Relaxed structures from a DFT study of these cases:
- interstitial S in TiN (Fm-3m); S takes a site of N and pushes that atom out
- a neutral N vacancy in TiN (Fm-3m)
- S trapped at a vacancy of N in TiN (Fm-3m)
- a neutral Ti vacancy in TiN (Fm-3m)
- S trapped at a vacancy of Ti in TiN (Fm-3m)
- S migration by the interstitial mechanism in TiN (Fm-3m); at rest S takes a site of N and pushes that atom out

They can include metastable forms, forms that only their symmetry keeps from distorting, and reference structures, such as a clean host or a free molecule. Many lattices were held, and may come from another functional. Learned potentials proposed many of the starting structures, and made any amorphous part.

A supercell (64 N, 1 S and 64 Ti atoms), relaxed in r2SCAN:
129
Lattice="0 8.4819 8.4819 8.4819 0 8.4819 8.4819 8.4819 0" pbc="T T T"
N 2.15 2.142 2.073
Ti 2.14 4.238 2.113
N 4.243 4.238 2.116
Ti 6.347 4.237 2.113
Ti 4.229 6.339 2.128
N 6.349 6.349 2.121
S 8.567 8.482 2.204
N 11.059 8.482 3.756
N 4.275 2.122 4.229
N 2.117 4.189 4.237
Ti 4.236 4.224 4.246
N 6.357 4.234 4.241
N 4.216 6.346 4.236
Ti 6.323 6.334 4.24
Ti 10.597 6.441 4.235
Ti 10.594 10.517 4.231
Ti 8.477 4.239 4.261
N 8.434 6.339 4.27
N 6.227 8.48 4.252
N 8.436 10.623 4.269
Ti 8.476 12.72 4.26
Ti 8.202 8.486 4.497
N 10.119 8.482 4.697
Ti 0.009 6.339 6.349
N 2.116 6.346 6.336
Ti 4.224 6.341 6.343
Ti 12.707 6.371 6.344
N 4.21 8.48 6.33
N 12.71 8.48 6.348
Ti 12.705 10.59 6.343
N 6.364 2.12 6.363
N 4.237 4.227 6.357
Ti 6.348 4.233 6.368
N 8.477 4.243 6.363
Ti 10.608 4.26 6.358
Ti 8.472 6.343 6.385
N 6.34 6.351 6.369
N 10.592 6.358 6.391
Ti 6.289 8.483 6.402
Ti 14.838 8.481 6.372
N 6.34 10.611 6.37
Ti 8.471 10.621 6.385
N 10.591 10.603 6.394
N 8.478 12.72 6.363
Ti 10.608 12.706 6.356
N 8.421 8.481 6.493
Ti 10.622 8.476 6.571
N 2.132 8.48 8.346
Ti 2.121 6.335 8.443
Ti 4.282 8.482 8.408
Ti 6.365 2.128 8.485
N 8.481 2.131 8.467
Ti 4.248 4.233 8.468
N 6.36 4.239 8.48
Ti 8.476 4.245 8.467
N 10.604 4.247 8.476
Ti 6.365 6.346 8.485
Ti 10.6 6.346 8.514
N 4.249 6.351 8.46
N 8.482 6.36 8.499
N 12.725 6.36 8.484
N 6.372 8.482 8.492
Ti 8.459 8.479 8.507
Ti 12.734 8.481 8.475
N 14.841 8.483 8.478
N 4.251 10.611 8.46
Ti 6.365 10.616 8.485
N 8.481 10.602 8.5
Ti 10.601 10.615 8.515
N 12.725 10.602 8.484
N 6.361 12.721 8.48
Ti 8.476 12.718 8.466
N 10.604 12.716 8.476
Ti 6.369 14.833 8.488
N 8.483 14.831 8.468
N 10.596 8.482 8.571
Ti 2.378 8.487 10.322
N 4.373 8.481 10.541
Ti 8.488 2.308 10.607
N 8.486 4.297 10.605
Ti 4.265 6.343 10.591
Ti 8.49 6.332 10.61
N 6.38 6.36 10.602
N 10.604 6.358 10.615
Ti 6.387 8.479 10.579
N 8.498 8.482 10.617
Ti 10.608 8.483 10.601
N 12.672 8.481 10.607
Ti 14.685 8.481 10.581
Ti 4.266 10.621 10.591
N 6.381 10.602 10.6
Ti 8.492 10.63 10.611
N 10.604 10.606 10.613
Ti 12.711 10.622 10.611
N 14.829 10.613 10.601
N 8.486 12.666 10.605
Ti 10.623 12.721 10.597
N 12.725 12.725 10.597
Ti 14.829 12.727 10.595
Ti 8.49 14.655 10.61
N 10.632 14.821 10.554
Ti 6.395 6.346 12.719
N 8.496 6.358 12.723
Ti 10.593 6.353 12.712
Ti 4.452 8.476 12.742
N 6.451 8.482 12.715
Ti 8.481 8.483 12.728
N 10.594 8.48 12.713
Ti 12.708 8.481 12.731
Ti 6.396 10.615 12.72
N 8.494 10.606 12.723
Ti 10.593 10.612 12.712
N 12.699 10.615 12.718
Ti 14.807 10.63 12.723
Ti 12.721 12.742 12.727
N 14.839 12.729 12.723
N 10.601 12.776 12.72
N 12.753 14.84 12.711
N 8.488 8.481 14.792
Ti 10.611 8.481 14.828
Ti 8.491 10.622 14.831
N 10.598 10.615 14.819
Ti 12.708 10.621 14.827
N 12.72 12.735 14.839
N 14.846 14.842 14.844
Ti 14.832 12.729 14.85
Ti 8.461 8.481 16.804
Ti 10.603 10.629 16.926
Ti 12.731 12.729 16.952

A supercell (64 N, 1 S and 64 Ti atoms), relaxed in r2SCAN:
129
Lattice="0 8.4819 8.4819 8.4819 0 8.4819 8.4819 8.4819 0" pbc="T T T"
Ti 4.245 4.24 0.006
S 2.127 2.102 2.125
N 4.255 4.242 2.119
Ti 6.37 4.258 2.111
Ti 4.243 6.36 2.131
N 6.352 6.357 2.114
Ti 8.475 6.363 2.132
N 8.478 8.464 2.12
N 11.069 8.442 3.75
Ti 4.24 4.225 4.235
N 6.368 4.242 4.242
Ti 6.331 6.337 4.246
N 4.227 6.353 4.239
N 8.447 6.357 4.244
N 6.26 8.479 4.246
Ti 8.255 8.494 4.214
Ti 8.483 12.701 4.24
N 4.292 2.122 4.251
Ti 6.403 2.143 4.262
N 2.118 4.204 4.255
Ti 2.117 6.351 4.254
Ti 10.604 6.458 4.256
N 8.43 10.609 4.264
Ti 10.61 10.543 4.457
N 10.131 8.504 4.706
N 2.12 6.353 6.336
Ti 4.24 6.353 6.346
Ti 12.72 6.376 6.347
Ti 2.126 8.469 6.349
N 4.227 8.48 6.343
N 6.371 2.122 6.364
N 4.245 4.232 6.364
Ti 6.365 4.249 6.369
N 8.481 4.249 6.358
Ti 10.602 4.27 6.351
N 6.352 6.357 6.361
Ti 8.468 6.373 6.364
N 10.596 6.36 6.39
Ti 6.328 8.472 6.385
N 8.419 8.484 6.421
N 12.72 8.479 6.357
N 6.348 10.605 6.363
Ti 8.455 10.592 6.383
Ti 12.729 10.585 6.362
N 8.48 12.717 6.365
Ti 10.604 12.731 6.373
N 10.597 10.607 6.464
Ti 10.623 8.463 6.583
Ti 2.122 6.32 8.416
N 2.126 8.47 8.366
Ti 4.268 8.481 8.447
Ti 8.465 -0.001 8.464
Ti 6.354 2.132 8.463
N 8.467 2.118 8.465
N 6.36 4.238 8.48
Ti 8.479 4.233 8.482
N 10.603 4.252 8.465
N 4.247 6.35 8.464
Ti 6.361 6.338 8.47
Ti 10.605 6.346 8.498
N 8.479 6.359 8.489
N 12.729 6.362 8.487
N 6.365 8.479 8.478
Ti 8.464 8.484 8.517
Ti 12.733 8.486 8.498
N 14.838 8.478 8.479
N 4.254 10.602 8.462
Ti 6.37 10.622 8.469
N 8.484 10.606 8.496
Ti 10.604 10.626 8.503
N 12.723 10.602 8.494
N 6.364 12.724 8.479
Ti 8.48 12.721 8.486
N 10.603 12.713 8.488
Ti 12.726 12.712 8.486
Ti 6.362 14.828 8.471
N 8.475 14.833 8.466
N 10.597 8.488 8.578
Ti 2.102 8.26 10.35
N 4.323 8.462 10.535
Ti 6.352 4.249 10.594
N 8.47 4.24 10.602
Ti 10.605 4.413 10.588
Ti 4.269 6.355 10.594
N 6.374 6.355 10.598
Ti 8.48 6.359 10.612
N 10.604 6.415 10.62
Ti 6.408 8.46 10.574
N 8.502 8.483 10.616
Ti 10.595 8.463 10.601
N 12.709 8.484 10.609
Ti 14.821 8.462 10.583
Ti 4.449 10.586 10.596
N 6.44 10.602 10.604
Ti 8.477 10.608 10.61
N 10.604 10.61 10.617
Ti 12.732 10.609 10.614
N 14.771 10.6 10.598
Ti 16.768 10.584 10.613
N 8.486 12.726 10.604
Ti 10.604 12.745 10.609
N 12.72 12.723 10.6
N 10.608 14.767 10.565
Ti 6.393 6.337 12.731
N 8.496 6.353 12.723
Ti 4.457 8.489 12.732
N 6.458 8.48 12.714
Ti 8.487 8.489 12.71
N 10.602 8.483 12.718
Ti 12.718 8.488 12.724
N 8.504 10.613 12.719
Ti 10.606 10.614 12.732
N 12.701 10.611 12.72
Ti 14.798 10.628 12.737
Ti 8.492 12.728 12.719
Ti 12.718 12.73 12.717
N 14.841 12.724 12.724
N 10.604 12.778 12.721
N 12.761 14.832 12.715
Ti 8.483 6.353 14.827
N 8.488 8.481 14.828
Ti 8.484 10.61 14.828
N 10.602 10.61 14.772
Ti 12.724 10.608 14.828
N 12.725 12.733 14.842
N 14.851 14.842 14.845
Ti 14.845 12.736 14.85
Ti 14.855 16.953 14.857
Ti 10.598 10.626 16.769

A supercell (63 N, 1 S and 64 Ti atoms), relaxed in r2SCAN:
128
Lattice="0 8.4819 8.4819 8.4819 0 8.4819 8.4819 8.4819 0" pbc="T T T"
Ti 0.002 0.002 0.002
Ti 4.238 4.238 0.002
S 2.121 2.121 2.12
N 4.253 4.252 2.119
Ti 6.369 4.256 2.119
Ti 4.256 6.369 2.119
N 6.361 6.361 2.12
Ti 8.466 6.353 2.121
Ti 6.353 8.466 2.122
N 8.469 8.469 2.122
Ti 4.238 0.002 4.239
Ti 0.002 4.238 4.239
Ti 4.238 4.238 4.239
N 6.366 4.242 4.243
N 4.242 6.366 4.243
N 8.48 6.357 4.242
N 6.357 8.48 4.242
Ti 8.484 8.484 4.239
N 4.254 2.119 4.253
Ti 6.369 2.119 4.256
N 2.119 4.253 4.253
Ti 2.119 6.37 4.256
Ti 6.361 6.362 4.251
Ti 10.602 6.352 4.255
N 10.602 8.468 4.255
Ti 6.351 10.601 4.255
N 8.468 10.602 4.255
Ti 10.603 10.602 4.436
Ti 4.256 2.12 6.37
N 6.361 2.12 6.362
Ti 8.466 2.122 6.354
N 4.242 4.242 6.366
N 8.48 4.242 6.358
Ti 2.119 4.256 6.369
Ti 6.361 4.251 6.362
Ti 10.602 4.255 6.352
N 2.12 6.361 6.362
Ti 4.251 6.361 6.362
N 6.361 6.361 6.361
Ti 8.471 6.36 6.361
N 10.602 6.361 6.362
Ti 2.121 8.466 6.353
N 4.242 8.48 6.358
Ti 6.36 8.472 6.361
N 8.48 8.48 6.364
Ti 10.602 8.467 6.371
N 12.724 8.48 6.365
Ti 4.255 10.602 6.352
N 6.361 10.602 6.362
Ti 8.467 10.603 6.371
N 10.603 10.603 6.428
N 8.48 12.724 6.365
Ti 6.353 2.12 8.467
N 8.469 2.121 8.47
N 6.357 4.242 8.481
Ti 8.484 4.238 8.484
N 10.602 4.254 8.469
Ti 2.121 6.353 8.467
N 4.242 6.357 8.481
Ti 6.36 6.361 8.473
N 8.48 6.363 8.48
Ti 10.602 6.371 8.468
N 12.724 6.365 8.481
N 2.12 8.468 8.47
Ti 4.238 8.484 8.484
N 6.363 8.48 8.48
Ti 8.487 8.487 8.487
N 10.603 8.485 8.485
Ti 12.717 8.488 8.488
N 14.838 8.48 8.48
N 4.254 10.602 8.468
Ti 6.37 10.601 8.468
N 8.485 10.604 8.485
Ti 10.601 10.6 8.467
N 12.719 10.602 8.486
N 6.365 12.724 8.48
Ti 8.488 12.717 8.488
N 10.602 12.719 8.486
Ti 12.716 12.716 8.487
N 8.48 14.838 8.48
Ti 6.352 4.255 10.602
N 8.468 4.254 10.602
Ti 10.602 4.436 10.603
Ti 4.255 6.351 10.602
N 6.361 6.361 10.602
Ti 8.467 6.37 10.603
N 10.603 6.428 10.603
N 4.254 8.468 10.603
Ti 6.371 8.467 10.603
N 8.485 8.485 10.604
Ti 10.6 8.466 10.601
N 12.718 8.486 10.602
Ti 4.436 10.603 10.603
N 6.428 10.603 10.603
Ti 8.466 10.601 10.601
N 10.602 10.602 10.602
Ti 12.738 10.604 10.604
N 14.776 10.601 10.602
Ti 16.768 10.602 10.602
N 8.485 12.719 10.602
Ti 10.603 12.738 10.604
N 12.719 12.719 10.601
N 10.601 14.776 10.602
Ti 10.601 16.769 10.602
N 8.48 6.365 12.724
N 6.365 8.48 12.724
Ti 8.488 8.488 12.718
N 10.602 8.486 12.719
Ti 12.716 8.487 12.717
N 8.485 10.602 12.719
Ti 10.604 10.603 12.738
N 12.719 10.601 12.72
Ti 8.487 12.716 12.717
N 10.6 12.719 12.72
Ti 12.717 12.717 12.718
N 14.841 12.724 12.725
N 12.724 14.841 12.725
Ti 14.844 14.844 12.732
N 8.48 8.48 14.839
N 10.601 10.601 14.777
N 12.724 12.724 14.841
Ti 14.844 12.732 14.844
Ti 12.732 14.843 14.845
N 14.843 14.843 14.843
Ti 16.953 14.842 14.843
Ti 14.843 16.953 14.843
Ti 10.602 10.601 16.769
Ti 14.843 14.844 16.954

A supercell (64 N, 1 S and 63 Ti atoms), relaxed in r2SCAN:
128
Lattice="0 8.4819 8.4819 8.4819 0 8.4819 8.4819 8.4819 0" pbc="T T T"
N 2.119 2.135 2.124
Ti 4.231 2.117 2.115
N 4.239 4.247 2.122
Ti 6.357 4.238 2.123
N 6.356 6.36 2.123
Ti 8.463 6.36 2.146
Ti 6.407 8.482 2.088
Ti 10.542 8.462 2.125
N 8.42 8.509 2.299
Ti 4.241 0.008 4.239
Ti 2.124 2.121 4.241
N 4.24 2.119 4.241
Ti 6.354 2.119 4.237
N 2.118 4.239 4.241
Ti 4.252 4.228 4.241
N 6.362 4.24 4.242
Ti 8.465 4.235 4.242
Ti 2.126 6.36 4.243
N 4.24 6.361 4.243
Ti 6.352 6.358 4.245
N 8.48 6.361 4.242
N 6.354 8.48 4.249
N 10.6 8.481 4.231
N 8.479 10.605 4.243
Ti 8.473 8.491 4.304
Ti 10.597 4.26 6.345
Ti 8.483 6.363 6.346
N 6.364 2.117 6.361
Ti 8.483 2.1 6.389
Ti 2.122 4.229 6.351
N 4.247 4.232 6.361
Ti 6.364 4.237 6.359
N 8.481 4.242 6.362
N 2.123 6.339 6.354
Ti 4.237 6.366 6.364
N 6.362 6.358 6.363
N 10.602 6.373 6.361
Ti 12.722 6.373 6.358
N 4.242 8.484 6.356
Ti 6.365 8.479 6.364
N 8.482 8.48 6.388
Ti 10.6 8.483 6.357
N 12.729 8.482 6.359
Ti 4.232 10.6 6.367
N 6.358 10.603 6.36
Ti 8.484 10.598 6.366
N 10.604 10.594 6.36
Ti 12.724 10.588 6.365
N 8.48 12.715 6.356
Ti 6.42 2.067 8.481
N 8.495 2.211 8.483
Ti 10.584 2.279 8.478
N 6.371 4.233 8.482
Ti 8.462 4.301 8.482
N 10.598 4.3 8.482
Ti 12.734 4.258 8.481
N 4.237 6.354 8.482
Ti 6.351 6.357 8.482
N 8.484 6.384 8.481
Ti 10.621 6.353 8.482
N 12.725 6.375 8.482
Ti 14.836 6.408 8.482
S 0.844 8.052 8.474
Ti 4.341 8.485 8.479
N 6.387 8.48 8.482
Ti 8.473 8.478 8.481
N 10.588 8.482 8.482
Ti 12.681 8.496 8.482
N 14.794 8.475 8.48
N 2.369 8.764 8.495
N 4.26 10.636 8.482
Ti 6.363 10.591 8.483
N 8.483 10.579 8.481
Ti 10.607 10.596 8.48
N 12.736 10.591 8.481
N 6.346 12.708 8.481
Ti 8.463 12.661 8.482
N 10.603 12.692 8.482
Ti 12.763 12.681 8.482
N 8.345 14.627 8.477
Ti 10.634 14.728 8.482
Ti 8.486 2.097 10.571
N 8.48 4.241 10.601
Ti 10.599 4.264 10.617
Ti 4.242 6.367 10.599
N 6.361 6.357 10.6
Ti 8.479 6.363 10.615
N 10.602 6.373 10.602
Ti 12.723 6.375 10.606
N 4.244 8.485 10.61
Ti 6.37 8.482 10.596
N 8.481 8.48 10.577
Ti 10.601 8.482 10.607
N 12.727 8.482 10.603
N 6.357 10.602 10.603
Ti 8.485 10.601 10.598
N 10.604 10.594 10.602
Ti 12.724 10.588 10.599
N 14.847 10.599 10.603
N 8.48 12.715 10.606
Ti 10.605 12.714 10.612
N 12.728 12.714 10.602
Ti 14.846 12.717 10.602
N 10.607 14.822 10.608
N 8.482 6.36 12.721
N 6.352 8.48 12.713
Ti 8.476 8.491 12.658
N 10.599 8.481 12.734
Ti 12.725 8.491 12.727
N 8.481 10.605 12.72
Ti 10.605 10.605 12.728
N 12.721 10.601 12.723
Ti 14.836 10.601 12.725
N 10.599 12.721 12.722
Ti 12.738 12.711 12.72
N 14.843 12.721 12.72
Ti 16.948 12.716 12.719
Ti 10.607 14.839 12.719
N 12.722 14.842 12.719
Ti 14.836 14.842 12.716
N 8.412 8.506 14.66
Ti 8.465 6.36 14.816
Ti 10.545 8.466 14.847
N 10.601 10.616 14.841
N 12.721 12.728 14.841
Ti 14.842 12.722 14.841
N 14.839 14.842 14.839
Ti 6.406 8.48 14.878
